Relaxed structures: I4/mmm HfH2(101) on P63/mmc Re(10-10)

5 cells of HfH2(101) on 4 of Re(10-10), with [10-1] along [1-210]; the film is strained by +3.1% and −0.3% in the plane and −1.1% along its normal. The learned potential PET-MAD placed the film on the substrate, for up to three pairs of terminations. DFT then relaxed up to 6 Å on each side of the interface, with the rest of the substrate held and the rest of the film rigid, and the same atoms of each slab alone.

The interface (40 H, 20 Hf and 40 Re atoms), relaxed in r2SCAN+rVV10:
100
Lattice="-5.502 0 0 -2.751 -8.8955 0 0 0 34.56" pbc="T T F"
Re -5.501 -5.563 6.63
Re -2.75 -5.563 6.63
Re -5.501 -1.115 6.63
Re -2.75 -1.115 6.63
Re -6.879 -7.786 7.273
Re -4.128 -7.786 7.273
Re -4.128 -3.338 7.273
Re -1.377 -3.338 7.273
Re -6.878 -5.564 8.853
Re -4.127 -5.564 8.853
Re -4.127 -1.116 8.853
Re -1.376 -1.116 8.853
Re -5.502 -7.785 9.665
Re -2.751 -7.785 9.665
Re -5.502 -3.338 9.665
Re -2.751 -3.338 9.665
Re -5.502 -5.56 11.272
Re -2.751 -5.56 11.272
Re -5.502 -1.112 11.272
Re -2.751 -1.112 11.272
Re -4.122 -3.332 12.049
Re -6.877 -7.78 12.07
Re -4.123 -7.786 12.068
Re -1.374 -3.337 12.053
Re -6.852 -5.565 13.665
Re -4.131 -5.573 13.668
Re -4.135 -1.106 13.663
Re -1.354 -1.107 13.665
Re -5.506 -3.335 14.383
Re -2.745 -3.335 14.412
Re -5.492 -7.767 14.47
Re -2.744 -7.798 14.477
Re -2.805 -5.58 15.952
Re -2.794 -1.088 15.951
Re -5.558 -5.552 16.062
Re -5.542 -1.119 16.064
Re -4.076 -3.33 16.68
Re -1.366 -3.332 16.737
Re -6.867 -7.82 16.874
Re -4.118 -7.745 16.878
H -4.513 -8.57 18.477
H -7.259 -7.006 18.479
H -1.816 -3.338 18.492
H -4.681 -5.136 18.634
H -4.675 -1.55 18.645
Hf -2.777 -5.187 18.751
Hf -2.775 -1.498 18.763
Hf -5.418 -3.347 19.105
Hf -8.181 -8.722 19.199
Hf -5.429 -6.853 19.209
H -3.476 -3.343 19.727
H -6.245 -8.705 19.825
H -3.492 -6.875 19.827
H -6.395 -5.128 19.756
H -0.889 -1.559 19.757
H -2.604 -5.115 21.076
H -2.608 -1.56 21.072
H -8.086 -8.689 21.211
H -5.333 -6.882 21.217
H -5.364 -3.337 21.161
Hf -3.445 -3.338 21.735
Hf -6.171 -8.699 21.811
Hf -3.416 -6.874 21.81
Hf -6.249 -5.109 21.818
Hf -0.751 -1.565 21.817
H -4.268 -5.104 22.44
H -1.526 -3.34 22.448
H -4.27 -1.577 22.439
H -4.24 -8.665 22.467
H -6.987 -6.912 22.468
H -5.955 -8.676 23.823
H -3.204 -6.897 23.823
H -5.955 -5.118 23.823
H -3.204 -3.339 23.823
H -5.955 -1.56 23.823
Hf -4.027 -8.678 24.463
Hf -6.778 -6.899 24.463
Hf -4.027 -5.12 24.463
Hf -1.276 -3.341 24.463
Hf -4.027 -1.562 24.463
H -7.594 -8.679 25.172
H -4.843 -6.9 25.172
H -2.092 -5.12 25.172
H -4.843 -3.341 25.172
H -2.092 -1.562 25.172
H -3.767 -8.681 26.533
H -6.518 -6.901 26.533
H -3.767 -5.122 26.533
H -6.518 -3.343 26.533
H -3.767 -1.564 26.533
Hf -7.314 -8.68 27.173
Hf -4.563 -6.901 27.173
Hf -1.812 -5.122 27.173
Hf -4.563 -3.343 27.173
Hf -1.812 -1.564 27.173
H -5.434 -8.676 27.967
H -2.683 -6.896 27.967
H -5.433 -5.117 27.967
H -2.683 -3.338 27.967
H -5.433 -1.559 27.967

The strained slab of I4/mmm HfH2(101) alone (40 H and 20 Hf atoms), relaxed in r2SCAN+rVV10:
60
Lattice="-5.502 0 0 -2.751 -8.8955 0 0 0 23.04" pbc="T T F"
H -4.881 -8.659 6.711
H -2.13 -6.88 6.711
H -4.881 -5.101 6.711
H -2.131 -3.322 6.711
H -4.881 -1.543 6.711
Hf -3.013 -8.658 7.55
Hf -5.764 -6.879 7.55
Hf -3.013 -5.1 7.55
Hf -5.764 -3.32 7.55
Hf -3.013 -1.541 7.55
H -6.563 -8.659 8.128
H -3.812 -6.88 8.128
H -6.563 -5.101 8.127
H -3.812 -3.322 8.127
H -1.061 -1.543 8.127
H -2.744 -8.669 9.506
H -5.495 -6.89 9.506
H -2.743 -5.111 9.506
H -5.494 -3.332 9.506
H -2.743 -1.553 9.506
Hf -6.288 -8.675 10.2
Hf -3.537 -6.896 10.2
Hf -6.288 -5.117 10.2
Hf -3.537 -3.338 10.2
Hf -0.786 -1.559 10.2
H -4.35 -8.678 10.841
H -7.101 -6.898 10.841
H -4.35 -5.119 10.841
H -1.599 -3.34 10.841
H -4.35 -1.561 10.841
H -5.994 -8.684 12.203
H -3.243 -6.904 12.203
H -5.993 -5.125 12.203
H -3.243 -3.346 12.203
H -0.491 -1.567 12.203
Hf -4.065 -8.685 12.844
Hf -6.816 -6.906 12.844
Hf -4.065 -5.127 12.844
Hf -1.314 -3.348 12.844
Hf -4.065 -1.569 12.844
H -7.632 -8.686 13.553
H -4.881 -6.907 13.553
H -2.131 -5.128 13.553
H -4.881 -3.349 13.553
H -2.131 -1.57 13.553
H -3.805 -8.688 14.913
H -6.556 -6.909 14.913
H -3.805 -5.13 14.913
H -1.054 -3.351 14.913
H -3.805 -1.571 14.913
Hf -7.352 -8.687 15.553
Hf -4.601 -6.908 15.553
Hf -1.85 -5.129 15.553
Hf -4.601 -3.35 15.553
Hf -1.85 -1.571 15.553
H -5.472 -8.683 16.348
H -2.721 -6.904 16.348
H -5.472 -5.125 16.348
H -2.721 -3.346 16.348
H -5.472 -1.567 16.348
